Relaxed structures: P63/mmc NbSe2(0001) on Ibam SiSe2(010)

10 cells of NbSe2(0001) on 3 of SiSe2(010), with [1-100] along [100]; the film is strained by +1.3% and +0.1% in the plane and −0.4% along its normal. The learned potential PET-MAD placed the film on the substrate, for up to three pairs of terminations. DFT then relaxed up to 6 Å on each side of the interface, with the rest of the substrate held and the rest of the film rigid, and the same atoms of each slab alone.

The interface (20 Nb, 88 Se and 24 Si atoms), relaxed in r2SCAN+rVV10:
132
Lattice="0 6.0077 0 -17.5523 0 0 0 0 43.2" pbc="T T F"
Se -14.628 1.771 6.747
Se -8.777 1.771 6.747
Se -2.926 1.771 6.747
Se -11.704 4.267 6.756
Se -5.853 4.267 6.756
Se -0.002 4.267 6.756
Si -16.093 3.014 7.973
Si -13.165 3.014 7.976
Si -10.242 3.014 7.973
Si -7.315 3.014 7.976
Si -4.391 3.014 7.973
Si -1.464 3.014 7.976
Se -11.702 1.739 9.177
Se -5.851 1.739 9.177
Se -0.001 1.739 9.177
Se -14.63 4.278 9.185
Se -8.78 4.278 9.185
Se -2.929 4.278 9.185
Se -14.627 1.283 11.64
Se -8.776 1.283 11.64
Se -2.925 1.283 11.64
Se -11.701 4.725 11.64
Se -5.851 4.725 11.64
Se 0 4.725 11.64
Si -16.09 0 12.836
Si -13.164 0 12.836
Si -10.239 0 12.836
Si -7.313 0 12.836
Si -4.388 0 12.836
Si -1.463 0 12.836
Se -11.701 1.283 14.032
Se -5.851 1.283 14.032
Se 0 1.283 14.032
Se -14.627 4.725 14.032
Se -8.776 4.725 14.032
Se -2.925 4.725 14.032
Se -14.627 1.721 16.461
Se -8.776 1.721 16.461
Se -2.925 1.721 16.461
Se -11.701 4.287 16.461
Se -5.851 4.287 16.461
Se 0 4.287 16.461
Si -16.09 3.004 17.657
Si -13.164 3.004 17.657
Si -10.239 3.004 17.657
Si -7.313 3.004 17.657
Si -4.388 3.004 17.657
Si -1.463 3.004 17.657
Se -11.701 1.721 18.853
Se -5.851 1.721 18.853
Se 0 1.721 18.853
Se -14.627 4.287 18.853
Se -8.776 4.287 18.853
Se -2.925 4.287 18.853
Se -8.811 1.284 21.209
Se -2.891 1.284 21.202
Se -5.851 4.739 21.173
Se -14.625 1.316 21.303
Se -17.514 4.72 21.265
Se -11.739 4.718 21.271
Si -7.311 0.016 22.369
Si -4.387 0.014 22.366
Si -10.238 5.99 22.43
Si -1.464 5.99 22.424
Si -16.092 0.022 22.486
Si -13.164 0.019 22.49
Se -5.847 1.326 23.528
Se -8.736 4.717 23.58
Se -2.962 4.711 23.574
Se -11.66 1.247 23.688
Se -0.046 1.253 23.679
Se -14.63 4.798 23.73
Se -16.398 0.011 26.937
Se -12.909 0.012 26.939
Se -9.4 0.033 26.924
Se -5.879 0.003 26.917
Se -2.357 0.033 26.922
Se -7.634 3.035 26.949
Se -4.122 3.036 26.947
Se -14.654 3.027 26.977
Se -11.149 3.052 26.965
Se -0.607 3.051 26.963
Nb -16.42 1.986 28.608
Nb -12.889 1.986 28.609
Nb -9.395 1.998 28.599
Nb -5.877 1.985 28.583
Nb -2.362 1.998 28.598
Nb -14.654 5.075 28.622
Nb -11.14 5.096 28.61
Nb -7.643 5.084 28.591
Nb -4.113 5.085 28.59
Nb -0.616 5.096 28.608
Se -14.655 3.029 30.235
Se -11.14 3.046 30.233
Se -7.627 3.04 30.215
Se -4.129 3.041 30.214
Se -0.616 3.046 30.231
Se -16.411 0.019 30.285
Se -12.898 0.02 30.286
Se -9.382 0.028 30.275
Se -5.878 0.017 30.258
Se -2.374 0.028 30.273
Se -14.655 1.024 33.281
Se -11.145 1.024 33.281
Se -7.634 1.024 33.281
Se -4.124 1.024 33.281
Se -0.613 1.024 33.281
Se -16.41 4.028 33.281
Se -12.9 4.028 33.281
Se -9.389 4.028 33.281
Se -5.879 4.028 33.281
Se -2.368 4.028 33.281
Nb -16.41 2.017 34.922
Nb -12.9 2.017 34.922
Nb -9.389 2.017 34.922
Nb -5.879 2.017 34.922
Nb -2.368 2.017 34.922
Nb -14.655 5.021 34.922
Nb -11.145 5.021 34.922
Nb -7.634 5.021 34.922
Nb -4.124 5.021 34.922
Nb -0.613 5.021 34.922
Se -14.658 1.019 36.581
Se -11.148 1.019 36.581
Se -7.638 1.019 36.581
Se -4.127 1.019 36.581
Se -0.617 1.019 36.581
Se -16.414 4.023 36.581
Se -12.903 4.023 36.581
Se -9.393 4.023 36.581
Se -5.882 4.023 36.581
Se -2.372 4.023 36.581

The strained slab of P63/mmc NbSe2(0001) alone (20 Nb and 40 Se atoms), relaxed in r2SCAN+rVV10:
60
Lattice="0 6.0077 0 -17.5523 0 0 0 0 23.04" pbc="T T F"
Se -16.412 0.035 6.75
Se -12.901 0.035 6.75
Se -9.391 0.035 6.75
Se -5.88 0.035 6.75
Se -2.37 0.035 6.75
Se -14.656 3.039 6.75
Se -11.146 3.039 6.75
Se -7.635 3.039 6.75
Se -4.125 3.039 6.75
Se -0.614 3.039 6.75
Nb -16.411 2.042 8.41
Nb -12.9 2.042 8.41
Nb -9.39 2.042 8.41
Nb -5.879 2.042 8.41
Nb -2.369 2.042 8.41
Nb -14.655 5.046 8.41
Nb -11.145 5.046 8.41
Nb -7.635 5.046 8.41
Nb -4.124 5.046 8.41
Nb -0.614 5.046 8.41
Se -16.411 0.034 10.049
Se -12.9 0.034 10.049
Se -9.39 0.034 10.049
Se -5.88 0.034 10.049
Se -2.369 0.034 10.049
Se -14.656 3.038 10.049
Se -11.145 3.038 10.049
Se -7.635 3.038 10.049
Se -4.124 3.038 10.049
Se -0.614 3.038 10.049
Se -14.666 1.044 12.99
Se -11.155 1.044 12.99
Se -7.645 1.044 12.99
Se -4.134 1.044 12.99
Se -0.624 1.044 12.99
Se -16.421 4.048 12.99
Se -12.911 4.048 12.99
Se -9.4 4.048 12.99
Se -5.889 4.048 12.99
Se -2.379 4.048 12.99
Nb -16.421 2.037 14.631
Nb -12.911 2.037 14.631
Nb -9.4 2.037 14.631
Nb -5.889 2.037 14.631
Nb -2.379 2.037 14.631
Nb -14.666 5.041 14.631
Nb -11.155 5.041 14.631
Nb -7.645 5.041 14.631
Nb -4.134 5.041 14.631
Nb -0.624 5.041 14.631
Se -14.669 1.039 16.29
Se -11.159 1.039 16.29
Se -7.648 1.039 16.29
Se -4.138 1.039 16.29
Se -0.627 1.039 16.29
Se -16.424 4.043 16.29
Se -12.914 4.043 16.29
Se -9.403 4.043 16.29
Se -5.893 4.043 16.29
Se -2.382 4.043 16.29
